Relaxed structures: AuBi on amorphous ZrO2

The learned potential PET-MAD made the oxide and the electrode by melting and quenching. DFT then relaxed the atoms toward forces of 0.1 eV/Å.

A periodic stack of oxide and electrode (Au23Bi23O84Zr42), relaxed in r2SCAN:
172
Lattice="10.5 0 0 0 10.5 0 0 0 27.4949" pbc="T T T"
Zr 1.112 6.322 0.215
Zr 9.515 9.677 0.464
O 8.162 8.011 0.587
Zr 10.105 2.704 0.665
Zr 6.867 1.382 0.871
O 3.472 0.722 1.036
O 0.34 0.753 1.01
O 5.325 3.045 1.039
O 0.556 4.547 0.962
O 0.3 8.066 1.141
O 8.07 3.155 1.247
O 5.08 8.537 1.153
Zr 6.779 4.754 1.596
O 4.933 5.94 1.615
O 7.823 10.196 1.615
O 2.699 3.04 1.871
O 2.198 6.339 2.069
Zr 6.983 8.352 2.157
Zr 1.904 0.472 2.314
O 2.616 9.056 2.28
O 7.674 6.311 2.556
Zr 3.909 7.464 2.589
O 5.994 1.26 2.836
O 0.015 2.791 2.803
Zr 1.411 4.397 3.02
Zr 4.446 2.75 3.09
Zr 0.972 7.897 3.197
O 0.057 6.021 3.322
O 0.401 9.892 3.348
O 6.027 4.146 3.466
O 5.496 7.958 3.729
O 2.909 1.265 3.89
O 8.016 8.546 3.882
O 8.582 1.041 3.951
O 3.286 4.343 4
Zr 8.823 6.506 4.295
O 2.712 7.51 4.37
Zr 9.679 2.705 4.749
O 8.664 4.546 4.727
Zr 6.693 1.059 4.833
O 0.951 3.822 4.985
O 10.253 7.971 4.987
Zr 9.534 10.004 4.955
O 5.024 2.322 5.066
Zr 6.524 4.343 5.418
O 5.189 10.234 5.441
O 7.166 6.457 5.614
Zr 6.319 8.37 5.553
Zr 3.45 0.803 5.77
O 10.367 1.096 5.807
O 7.569 2.603 5.832
Zr 2.916 4.232 6.033
O 7.686 9.922 5.979
Zr 2.918 7.733 6.34
O 4.859 4.697 6.38
O 2.453 9.704 6.462
O 4.811 7.792 6.705
O 2.851 2.371 6.836
O 2.258 5.933 6.866
Bi 1.055 0.891 8.833
Bi 8.437 0.417 9.343
Bi 3.88 3.471 9.819
Bi 6.097 7.786 9.822
Bi 5.255 0.575 10.018
Bi 6.728 4.647 10.056
Bi 9.684 3.163 10.193
Bi 2.577 9.439 10.735
Au 4.223 6.233 11.036
Au 1.677 2.038 11.352
Au 10.382 10.288 11.432
Au 7.944 8.945 11.571
Au 8.051 1.472 12.041
Au 5.442 2.592 12.226
Au 3.081 4.185 12.454
Au 8.106 4.229 12.595
Au 6.566 6.9 12.703
Bi 2.2 6.855 12.863
Bi 4.441 10.427 13.205
Au 1.257 0.482 13.782
Bi 0.434 3.442 13.798
Bi 9.379 6.381 14.112
Bi 9.107 9.794 14.11
Bi 5.814 4.587 14.422
Au 4.447 7.541 14.427
Au 6.883 1.264 14.502
Au 3.453 2.183 14.464
Au 3.022 4.915 15.141
Au 8.318 3.526 15.357
Au 7.018 7.155 15.486
Bi 1.8 8.704 15.597
Au 5.755 9.558 15.818
Au 10.273 1.601 15.948
Au 0.772 5.908 16.338
Au 2.48 0.784 16.672
Bi 5.333 1.533 17.076
Au 3.433 6.917 17.084
Au 9.961 8.093 17.216
Bi 1.885 3.474 17.331
Bi 4.921 4.645 17.601
Bi 8.456 5.661 17.575
Bi 8.377 2.356 17.931
Bi 7.627 9.393 17.949
Au 6.043 7.136 18.335
Bi 4.063 9.343 18.262
Bi 0.29 10.498 18.313
O 6.681 3.723 20.371
O 4.678 5.827 20.712
O 5.517 0.636 20.88
O 8.524 5.848 20.874
O 1.135 7.697 21.038
O 3.509 2.598 21.06
Zr 6.643 6.771 21.121
O 1.934 5.27 21.236
O 8.241 1.709 21.333
O 7.152 8.66 21.308
Zr 5.051 3.888 21.444
Zr 10.488 6.029 21.408
O 10.356 3.87 21.479
O 1.573 1.069 21.74
Zr 8.266 3.638 21.675
Zr 3.197 6.961 21.694
O 3.067 9.234 21.683
Zr 0.917 9.667 21.689
Zr 7.163 0.133 21.884
Zr 3.81 0.618 21.897
Zr 1.829 3.345 22.113
O 9.446 9.754 22.114
O 5.13 7.461 22.504
O 6.605 5.103 22.564
O 3.588 4.442 22.91
O 5.801 2.752 23.155
O 10.207 6.262 23.295
O 5.462 10.372 23.363
O 2.775 6.916 23.64
O 3.252 1.447 23.72
O 0.927 9.197 23.74
O 8.668 3.544 23.759
O 7.844 0.553 23.988
O 1.324 3.796 24.105
Zr 9.324 9.625 24.125
Zr 5.608 8.404 24.163
O 7.677 8.316 24.301
Zr 6.324 4.459 24.498
O 10.325 0.905 24.774
Zr 5.231 1.529 24.796
Zr 3.001 4.982 24.75
Zr 9.971 5.068 24.924
O 7.927 5.633 24.961
O 4.948 5.961 25.007
O 3.909 9.124 25.048
Zr 2.098 8.207 25.116
Zr 1.795 1.177 25.246
Zr 8.66 2.067 25.189
O 4.364 3.448 25.376
O 1.406 6.2 25.595
O 6.76 2.697 25.651
O 9.497 8.928 26.091
O 3.727 1.202 26.154
O 9.703 3.472 26.241
Zr 7.977 7.272 26.21
O 5.942 7.985 26.209
O 1.862 9.952 26.285
O 9.744 6.234 26.635
O 1.573 2.464 26.767
O 5.862 0.364 26.909
O 3.214 4.989 27.014
Zr 4.805 6.489 27.119
O 3.028 7.7 27.067
O 8.695 1.145 27.162
Zr 4.022 9.799 27.2
O 6.714 5.654 27.27
Zr 3.469 2.907 27.426

A periodic stack of oxide and electrode (Au23Bi23O84Zr42), relaxed in r2SCAN:
172
Lattice="10.5 0 0 0 10.5 0 0 0 27.6987" pbc="T T T"
Zr 7.173 5.945 0.078
O 6.051 10.196 0.364
Zr 7.326 1.404 0.457
Zr 2.168 3.371 0.458
Zr 9.568 3.747 0.631
O 3.126 1.549 0.674
O 0.775 5.065 0.984
O 3.171 6.877 1.269
O 0.369 7.68 1.4
Zr 9.287 9.219 1.431
O 0.469 2.49 1.48
O 8.818 5.569 1.593
O 7.972 3.162 1.681
Zr 2.266 8.87 1.762
O 3.558 3.792 1.921
O 6.079 5.483 1.883
O 5.955 1.625 2.092
O 0.615 10.102 2.081
O 8.634 0.599 2.282
O 3.683 10.204 2.507
Zr 4.034 1.784 2.59
Zr 4.072 5.701 2.649
O 8.248 8.211 2.718
Zr 0.241 6.118 2.817
Zr 0.136 1.286 3.148
Zr 7.582 4.787 3.129
O 2.105 1.887 3.605
O 2.51 8.225 3.643
O 1.971 5.395 3.652
O 4.89 7.251 3.71
Zr 7.29 1.294 3.84
O 6.237 9.981 3.774
O 6.492 3.357 3.974
O 9.513 5.038 4.027
O 9.163 2.322 4.145
Zr 4.39 9.267 4.268
O 0.044 7.454 4.393
O 4.47 1.404 4.606
O 4.346 4.737 4.576
Zr 7.455 8.504 4.557
O 7.308 6.263 4.698
O 8.47 10.249 4.883
O 0.553 0.414 5.082
Zr 2.447 1.323 5.527
Zr 2.273 4.63 5.554
Zr 1.745 7.835 5.569
Zr 5.269 6.379 5.67
O 3.035 9.807 5.656
O 0.913 3.066 5.809
Zr 5.462 3.16 5.773
Zr 9.352 6.156 5.811
O 5.715 8.361 5.785
O 7.16 2.005 5.918
O 3.279 6.566 6.135
Zr 9.351 2.684 6.16
O 3.418 3.013 6.345
O 0.845 5.92 6.275
O 8.642 8.043 6.285
Zr 9.769 9.915 6.411
O 8.909 4.49 6.804
O 5.849 4.815 6.776
O 0.795 8.787 6.974
O 9.529 1.124 7.38
Bi 2.513 1.315 9.044
Bi 4.011 8.196 9.52
Au 4.629 3.033 9.735
Bi 7.723 0.762 9.786
Bi 0.31 4.539 9.767
Bi 6.798 4.816 9.774
Au 4.899 0.319 10.055
Bi 10.381 8.944 10.125
Au 1.837 6.944 10.994
Au 8.652 3.068 11.08
Au 4.301 5.315 11.141
Au 6.176 7.314 11.103
Au 9.445 6.505 11.235
Au 2.372 9.836 11.25
Au 0.825 1.861 11.274
Au 6.569 9.848 11.987
Au 1.89 4.312 12.088
Au 9.39 0.107 12.168
Au 7.561 5.174 12.67
Bi 3.44 2.071 13.145
Bi 6.919 1.986 13.169
Bi 8.283 7.979 13.309
Bi 4.2 9.419 13.496
Bi 3.38 6.413 13.575
Bi 10.068 3.31 13.773
Au 5.211 4.205 13.784
Bi 0.977 9.474 13.834
Au 9.06 0.865 14.913
Au 2.426 4.052 15.076
Au 1.392 1.447 15.178
Bi 0.508 6.468 15.195
Bi 6.511 6.14 15.439
Au 3.088 9.964 16.196
Au 8.685 4.754 16.423
Au 5.514 8.677 16.374
Au 7.374 2.359 16.657
Bi 8.207 9.377 16.733
Bi 4.839 3.686 16.817
Au 10.155 2.612 17.183
Bi 2.259 7.581 17.539
Bi 5.326 0.703 17.806
Bi 1.808 4.356 17.852
Bi 9.546 6.927 18.026
Bi 2.028 1.184 18.202
Au 0.401 9.476 18.592
Bi 8.66 0.958 18.888
O 4.824 9.573 20.536
O 8.275 8.955 20.662
O 0.959 5.306 20.826
O 5.936 2.963 21.326
O 3.588 4.723 21.313
O 1.741 8.335 21.294
Zr 10.117 8.794 21.408
O 8.737 3.703 21.47
Zr 2.485 6.341 21.601
Zr 6.536 9.263 21.581
O 10.139 0.198 21.94
Zr 3.377 9.594 21.897
O 9.511 6.817 22.105
O 3.102 1.28 22.181
Zr 4.2 3.1 22.174
Zr 10.106 4.878 22.164
O 4.081 7.51 22.323
O 7.322 0.314 22.638
Zr 7.204 3.534 22.741
O 6.834 7.627 22.745
O 5.004 9.811 23.128
O 5.707 4.906 23.467
O 1.864 6.239 23.519
O 9.829 8.804 23.634
O 1.982 9.822 23.643
Zr 9.207 0.375 23.685
O 0.479 3.955 23.831
O 5.566 2.42 23.86
O 8.52 4.949 23.858
Zr 5.198 6.904 23.919
O 3.134 3.35 24.017
Zr 8.568 7.065 23.968
Zr 2.111 1.292 24.055
O 8.233 2.296 24.097
Zr 6.039 0.481 24.375
O 0.161 1.429 24.655
Zr 1.362 8.117 24.718
Zr 2.032 4.737 25.055
O 10.251 6.66 25.089
O 3.412 7.989 25.06
O 7.778 10.078 25.064
Zr 9.488 3.454 25.232
O 6.964 7.244 25.24
O 3.443 1.006 25.428
O 4.265 5.688 25.387
Zr 5.074 3.69 25.503
O 5.336 9.621 25.733
O 0.772 3.633 26.441
O 5.841 1.804 26.535
O 1.925 6.243 26.483
O 0.695 8.561 26.495
O 3.351 3.755 26.613
O 6.431 4.522 26.654
Zr 7.052 8.98 26.679
O 9.069 5.09 26.773
Zr 3.759 7.232 26.898
O 8.763 2.451 26.952
Zr 4.308 0.318 27.139
Zr 10.488 6.699 27.175
O 5.732 7.345 27.5
O 8.533 7.657 27.574
O 8.475 10.25 27.592
O 3.245 9.126 27.658

A periodic stack of oxide and electrode (Au23Bi23O84Zr42), relaxed in r2SCAN:
172
Lattice="10.5 0 0 0 10.5 0 0 0 27.6342" pbc="T T T"
O 3.024 2.792 0.029
O 7.12 8.032 0.085
Zr 7.816 2.958 0.166
O 9.54 4.093 0.306
Zr 4.322 4.585 0.331
O 5.664 2.88 0.451
O 1.632 8.768 0.481
Zr 7.552 9.986 0.514
O 5.912 5.773 0.693
O 0.861 1.416 0.861
O 2.919 5.95 0.91
O 8.648 1.305 0.993
O 3.305 0.372 1.185
O 9.699 9.595 1.195
O 6.023 0.585 1.402
O 1.267 3.846 1.746
O 0.38 6.439 1.827
O 8.338 6.43 1.755
O 4.749 8.682 1.946
Zr 6.21 7.309 2.012
O 7.623 3.646 2.085
Zr 2.606 2.188 2.164
O 3.997 3.957 2.32
Zr 2.573 9.212 2.294
O 7.399 9.029 2.436
Zr 10.049 0.989 2.55
Zr 9.51 4.627 2.568
Zr 9.536 8.031 2.561
Zr 5.904 2.799 2.865
Zr 2.306 5.343 2.994
O 1.654 0.61 3.135
O 2.77 7.323 3.197
O 4.322 1.435 3.297
Zr 5.579 10.177 3.274
O 9.938 2.723 3.424
O 0.751 8.833 3.356
O 6.908 1.267 3.765
O 6.059 6.977 3.964
O 0.504 5.092 4.131
O 3.735 9.566 4.14
O 9.314 10.487 4.098
O 2.361 2.968 4.18
O 8.433 5.033 4.224
O 5.789 3.813 4.517
O 9.105 7.81 4.504
O 3.196 5.548 4.855
Zr 2.789 0.791 5.069
Zr 2.92 7.681 5.242
O 6.43 9.621 5.166
Zr 0.119 9.377 5.419
Zr 7.888 0.53 5.51
Zr 0.657 3.206 5.471
Zr 9.719 6.11 5.568
O 0.793 1.196 5.665
Zr 6.424 7.652 5.753
Zr 3.93 3.849 5.888
Zr 7.268 4.193 5.933
O 0.863 7.343 5.864
O 2.104 9.52 5.991
O 4.028 1.831 6.116
O 7.73 2.301 6.31
O 4.565 7.573 6.336
O 9.661 4.282 6.423
O 7.772 6.272 6.461
O 9.098 9.825 6.594
O 2.059 3.806 6.701
O 5.529 4.465 6.934
Bi 6.891 8.927 9.052
Bi 1.128 8.08 9.257
Bi 0.959 4.949 9.482
Bi 5.002 5.718 9.6
Bi 0.305 1.012 9.848
Bi 8.461 6.449 9.918
Bi 3.996 8.667 10.386
Bi 3.326 1.298 10.624
Au 5.701 2.921 10.714
Au 3.173 4.124 10.934
Bi 6.725 0.405 11.346
Au 10.246 9.232 11.458
Au 0.755 3.097 11.841
Au 1.284 6.728 11.806
Au 6.691 5.237 11.863
Au 9.21 1.214 12.17
Au 4.096 6.516 12.292
Au 8.951 6.791 12.61
Au 3.897 0.577 13.367
Bi 8.219 3.483 13.59
Bi 4.982 3.14 13.968
Bi 1.048 4.883 14.126
Bi 2.883 8.475 14.066
Bi 1.189 1.47 14.181
Bi 6.378 6.836 14.345
Bi 10.231 8.569 14.409
Bi 6.258 9.993 14.648
Au 3.758 5.675 14.897
Au 9.007 0.457 15.009
Au 9.1 5.881 15.337
Au 2.476 3.265 16.147
Au 7.619 2.439 16.179
Au 10.296 2.839 16.43
Au 4.569 8.037 16.622
Au 5.065 2.763 16.862
Au 6.73 5.033 16.929
Bi 0.121 7.952 17.543
Au 2.521 9.552 17.634
Bi 4.096 5.451 17.676
Au 7.168 7.582 17.716
Bi 5.668 10.432 17.826
Bi 9.294 5.197 18.104
Au 8.655 9.747 18.138
Au 0.445 0.713 18.326
Bi 2.985 1.678 18.514
Bi 8.528 1.96 18.807
O 2.229 7.048 20.569
O 5.275 1.894 20.897
O 3.018 10.364 20.988
O 7.52 4.231 21.094
O 4.627 5.116 21.084
O 10.495 9.108 21.242
O 7.092 10.133 21.329
Zr 5.046 10.457 21.326
Zr 1.288 0.25 21.742
O 1.225 2.286 21.666
O 10.301 5.463 21.72
Zr 5.68 3.604 21.759
Zr 3.782 6.773 21.768
Zr 0.827 7.31 21.914
O 5.095 8.284 21.98
Zr 8.585 9.277 22.152
O 7.641 7.257 22.263
Zr 8.344 5.335 22.386
Zr 0.887 3.912 22.659
O 2.099 5.603 22.917
O 2.292 8.229 23
O 9.614 0.411 23.088
O 4.703 0.517 23.272
O 4.551 3.309 23.479
O 6.742 4.856 23.548
O 9.896 7.77 23.454
O 2.034 0.345 23.604
O 7.102 1.985 23.637
O 9.569 3.631 23.57
O 4.461 6.378 23.77
Zr 6.135 7.509 23.791
O 7.592 9.335 24.048
Zr 3.31 1.778 24.302
O 1.999 3.392 24.342
Zr 9.089 1.83 24.392
Zr 6.166 0.214 24.703
O 4.971 8.896 24.726
Zr 2.962 5.373 24.825
Zr 2.76 9.054 24.799
Zr 6.192 3.503 24.968
Zr 9.261 8.312 25.224
O 7.607 7.009 25.276
O 5.002 1.875 25.529
O 0.755 9.175 25.566
O 2.582 7.194 25.759
O 3.123 0.309 25.927
O 7.651 1.979 25.948
O 4.494 4.588 25.903
O 0.037 1.809 26.028
O 7.301 4.497 26.404
O 1.5 4.967 26.435
O 8.932 10.001 26.39
O 6.069 10.336 26.676
O 9.822 6.999 26.767
Zr 0.314 10.382 27.134
Zr 7.903 6.25 27.234
Zr 0.895 3.253 27.341
Zr 4.599 1.048 27.482
Zr 1.325 6.806 27.555

A periodic stack of oxide and electrode (Au23Bi23O84Zr42), relaxed in r2SCAN:
172
Lattice="10.5 0 0 0 10.5 0 0 0 27.2898" pbc="T T T"
Zr 3.869 9.599 -0.002
O 8.329 0.118 0.086
O 8.844 3.183 0.135
Zr 7.906 5.358 0.108
Zr 6.996 1.882 0.231
Zr 4.414 5.893 0.365
O 2.415 6.135 0.543
O 0.147 1.399 0.909
O 8.557 7.336 1.064
O 0.794 3.87 1.2
O 4.184 7.918 1.158
O 0.187 9.168 1.252
O 2.866 0.058 1.401
O 5.456 1.483 1.629
O 3.708 4.243 1.637
O 6.421 9.148 1.813
O 0.478 6.646 1.924
O 5.839 6.087 1.981
O 8.27 4.694 2.055
O 7.869 1.833 2.166
Zr 9.544 3.003 2.15
Zr 1.831 5.147 2.327
Zr 1.155 0.274 2.398
Zr 4.175 2.533 2.769
Zr 5.212 7.787 2.891
Zr 9.712 7.952 2.899
Zr 6.861 0.29 3.097
O 8.66 9.735 3.27
O 2.414 1.719 3.424
O 10.327 1.591 3.502
Zr 6.987 5.159 3.52
O 3.243 6.993 3.549
O 0.028 4.196 3.627
O 5.47 3.768 3.835
O 8.217 6.839 3.949
O 0.706 9.378 3.886
O 2.693 4.212 4.152
O 5.22 1.223 4.255
O 6.016 9.143 4.306
O 0.273 6.895 4.609
O 5.715 6.476 4.655
Zr 1.066 2.77 4.825
O 7.718 1.122 4.944
Zr 2.078 7.867 4.943
Zr 9.521 0.172 5.039
O 7.901 4.059 4.959
Zr 4.052 5.306 5.238
Zr 9.651 5.323 5.401
O 3.149 9.456 5.524
Zr 6.24 2.643 5.609
Zr 7.426 7.779 5.813
Zr 4.974 10.079 5.832
O 0.428 1.253 5.948
O 8.881 9.075 6.008
O 0.426 4.119 6.206
O 2.851 6.539 6.192
O 4.954 4.012 6.383
O 8.411 6.304 6.637
O 5.434 1.223 6.846
O 5.947 8.665 6.873
Bi 7.549 3.439 8.92
Bi 5.496 7.344 9.164
Bi 5.431 1.156 9.372
Bi 1.365 7.985 9.541
Bi 2.83 3.635 9.553
Bi 8.955 0.86 10.122
Au 5.366 4.502 10.491
Au 6.884 9.353 10.52
Au 7.675 6.023 10.609
Au 3.308 6.281 10.754
Au 3.08 1.261 11.062
Au 9.364 8.084 11.053
Au 0.556 5.783 11.204
Au 0.817 10.111 11.296
Au 0.784 2.856 11.369
Au 3.482 9.06 11.566
Au 6.835 2.308 11.712
Bi 5.599 7.402 12.582
Bi 8.968 4.352 12.749
Au 9.42 1.467 12.876
Bi 5.14 0.392 13.098
Bi 2.084 4.364 13.438
Bi 8.175 9.504 13.442
Bi 5.469 4.07 13.517
Au 2.831 7.097 13.525
Bi 0.011 7.355 14.034
Bi 1.499 10.258 14.176
Au 3.628 2.235 14.705
Au 0.701 2.284 14.997
Au 10.107 4.821 15.336
Au 7.541 3.528 15.39
Au 8.799 0.837 15.547
Au 3.967 9.897 15.765
Bi 4.779 7.092 15.958
Au 1.852 8.035 16.158
Bi 5.715 1.7 16.8
Bi 2.392 1.662 17.296
Au 7.463 7.46 17.412
Bi 10.202 6.719 17.512
Bi 9.339 2.779 17.599
Au 4.09 3.977 17.567
Au 1.278 4.255 17.709
Bi 6.789 4.876 17.799
Bi 8.737 9.936 17.996
Bi 5.545 9.32 18.109
Bi 2.939 6.459 18.34
O 5.729 7.196 20.611
O 0.732 9.94 20.561
O 7.573 2.176 20.657
O 0.821 2.925 20.685
O 8.121 5.596 20.824
O 3.23 1.207 20.963
O 0.543 6.553 20.969
O 5.972 10.15 20.99
Zr 7.815 0.253 21.172
O 5.173 4.233 21.247
O 3.213 8.145 21.238
Zr 7.223 3.888 21.467
Zr 1.075 1.164 21.574
Zr 0.527 4.678 21.609
Zr 4.302 6.336 21.638
Zr 1.162 8.367 21.6
Zr 7.424 7.169 21.664
O 8.591 8.867 21.836
Zr 4.157 10.021 21.858
Zr 3.773 2.913 21.992
O 2.685 4.785 21.953
O 9.633 1.085 22.249
O 9.143 3.998 22.602
O 2.262 9.911 22.881
O 5.961 6.304 22.979
O 1.987 2.291 23.102
O 4.543 1.206 23.207
O 7.399 0.289 23.287
O 6.828 3.153 23.326
O 0.421 8.417 23.55
O 0.712 5.187 23.573
O 3.489 6.894 23.561
O 8.482 6.938 23.584
O 4.97 9.068 23.566
Zr 8.656 2.007 23.84
O 4.053 3.678 23.91
Zr 8.968 9.036 23.984
Zr 2.572 5.214 24.383
Zr 9.315 5.288 24.405
Zr 2.464 8.595 24.584
Zr 5.759 0.236 24.71
Zr 5.575 7.295 24.787
O 9.541 0.304 24.862
Zr 2.935 1.877 24.886
O 9.796 3.229 24.97
Zr 5.834 3.686 25.106
O 7.06 8.84 25.078
O 7.521 4.941 25.304
O 3.508 10.399 25.343
O 7.196 1.837 25.437
O 1.662 6.756 25.425
O 4.595 5.413 25.63
O 4.778 2.066 25.824
O 2.134 3.712 25.757
O 1.239 1.304 25.929
O 4.062 7.978 25.906
O 9.496 8.48 26.108
O 9.826 5.646 26.45
O 1.617 9.059 26.454
Zr 0.409 3.033 26.644
Zr 10.359 10.356 26.721
O 6.437 6.892 26.765
O 5.756 10.233 26.772
Zr 0.606 7.253 27.177
O 6.275 3.913 27.285
Zr 7.5 8.761 27.257

A periodic stack of oxide and electrode (Au23Bi23O84Zr42), relaxed in r2SCAN:
172
Lattice="10.5 0 0 0 10.5 0 0 0 27.194" pbc="T T T"
Zr 2.276 2.662 0.058
Zr 2.2 8.356 0.138
Zr 9.929 0.542 0.366
O 0.679 9.503 0.383
O 3.621 4.228 0.602
Zr 7.692 3.096 0.678
Zr 10.1 5.728 0.692
O 3.942 6.746 0.96
O 3.524 1.364 1.091
O 1.264 6.75 1.075
O 6.091 9.79 1.111
O 1.09 4.127 1.26
O 6.59 7.222 1.313
O 3.321 9.275 1.544
O 0.943 1.57 1.564
O 6.242 1.887 1.716
O 6.19 4.524 1.699
O 8.934 4.414 1.832
O 8.814 9.594 1.81
O 8.806 1.68 1.938
Zr 2.64 5.434 1.971
Zr 4.904 8.133 2.244
O 9.346 6.898 2.268
Zr 7.297 0.202 2.628
Zr 2.502 0.496 2.628
Zr 7.555 6.005 2.765
Zr 10.41 2.818 2.949
Zr 5.577 3.25 3.275
O 1.012 9.445 3.333
O 3.729 4.425 3.408
O 3.126 7.03 3.438
Zr 9.668 8.538 3.454
O 5.723 6.765 3.64
O 4.065 1.865 3.664
O 5.898 9.386 3.664
O 0.68 4.501 3.829
O 1.558 1.866 4.027
O 7.259 4.339 4.048
O 3.444 9.952 4.084
O 6.533 1.498 4.272
O 8.088 7.327 4.368
O 8.439 9.951 4.358
O 9.553 1.965 4.66
O 0.481 7.283 4.928
Zr 2.18 8.516 4.894
Zr 4.304 6.011 5.013
Zr 4.824 0.492 5.106
Zr 2.978 3.195 5.154
Zr 6.493 8.17 5.274
O 5.052 3.973 5.363
Zr 0.47 5.319 5.619
O 4.172 7.995 5.659
O 2.609 5.281 5.801
Zr 7.992 1.005 5.884
Zr 0.616 1.276 5.957
O 1.524 9.979 6.038
Zr 7.186 4.495 6.078
O 3.647 1.624 6.229
O 9.103 5 6.162
O 6.144 6.328 6.194
O 6.39 10.062 6.204
O 1.23 3.183 6.292
O 7.256 2.642 6.734
O 9.557 0.703 7.021
Bi 0.762 6.115 8.896
Bi 3.904 6.844 8.987
Bi 4.61 2.138 9.064
Bi 1.283 9.31 9.094
Bi 7.844 6.296 9.348
Bi 1.537 2.067 9.704
Au 6.191 10.429 9.664
Au 5.513 4.617 9.944
Bi 8.822 1.229 10.256
Au 8.326 8.929 10.421
Au 3.636 9.258 10.492
Au 2.64 4.916 10.624
Au 5.904 7.61 10.987
Bi 10.12 6.85 11.583
Au 3.548 1.278 11.679
Bi 6.477 2.514 11.748
Au 0.258 9.673 11.705
Au 7.721 5.273 12.05
Au 1.35 3.222 12.313
Bi 4.207 6.035 12.688
Bi 5.536 9.884 12.835
Au 8.366 0.159 12.93
Bi 2.238 8.411 13.455
Bi 0.473 1.043 13.858
Bi 10.228 4.812 13.919
Bi 3.635 3.209 14.105
Au 6.425 4.143 14.173
Au 3.422 0.337 14.489
Bi 7.17 7.134 14.526
Au 9.545 8.736 14.986
Bi 8.408 2.376 15.322
Au 7.138 10.079 15.352
Au 1.021 6.839 15.451
Au 5.586 1.922 15.836
Au 3.824 6.125 15.962
Au 1.996 4.078 16.171
Au 1.341 9.927 16.154
Au 8.805 6.333 16.616
Au 5.184 8.377 16.556
Bi 6.29 5.041 16.819
Au 0.121 2.346 17.187
Bi 2.983 1.337 17.328
Bi 9.32 10.404 17.515
Bi 2.502 7.938 17.729
Bi 6.037 0.138 17.944
Bi 0.458 5.422 18.023
O 2.888 0.651 20.43
O 3.417 7.709 20.709
O 2.39 4.495 20.869
O 10.336 6.927 20.895
O 7.699 1.444 20.971
O 0.34 2.729 21.006
O 5.334 5.131 21.09
O 8.927 4.514 21.211
Zr 2.313 2.314 21.289
O 7.303 7.263 21.324
Zr 0.446 5.098 21.377
O 5.507 10.021 21.418
Zr 3.474 9.509 21.498
Zr 3.649 5.955 21.691
Zr 7.134 5.362 21.796
Zr 9.001 2.528 21.87
O 4.186 2.552 22.06
Zr 6.013 1.454 22.199
O 1.547 9.623 22.289
Zr 0.149 8.167 22.397
Zr 6.745 8.7 22.492
O 8.885 9.15 22.47
O 7.113 3.264 22.624
O 1.731 6.605 22.574
O 4.96 7.723 23.072
O 0.513 4.277 23.273
O 7.021 0.152 23.418
O 2.019 1.902 23.357
O 3.341 4.988 23.52
O 3.696 9.954 23.55
O 9.551 1.578 23.691
O 7.002 5.65 23.787
O 10.148 6.822 23.907
O 5.483 2.133 24.102
Zr 3.68 3.074 24.152
Zr 8.802 10.155 24.296
Zr 1.875 0.07 24.36
O 8.757 4.03 24.537
Zr 1.565 5.735 24.45
O 0.212 9.467 24.46
Zr 6.762 3.609 24.72
O 7.689 8.265 24.658
Zr 4.347 8.398 24.89
Zr 10.447 3.035 24.962
Zr 8.624 6.176 24.993
O 4.968 4.36 25.418
O 1.945 3.777 25.455
O 2.692 7.136 25.52
O 5.597 9.779 25.829
O 3.647 1.834 25.866
O 10.462 5.273 25.931
O 2.909 9.632 25.906
O 0.918 1.338 25.99
O 5.636 7.215 26.081
O 6.617 2.166 26.383
O 8.467 10.216 26.359
O 7.302 4.767 26.549
O 9.362 2.551 26.764
O 8.743 7.082 26.83
Zr 7.176 8.523 26.803
Zr 5.151 0.896 26.955
Zr 5.305 5.433 27.087
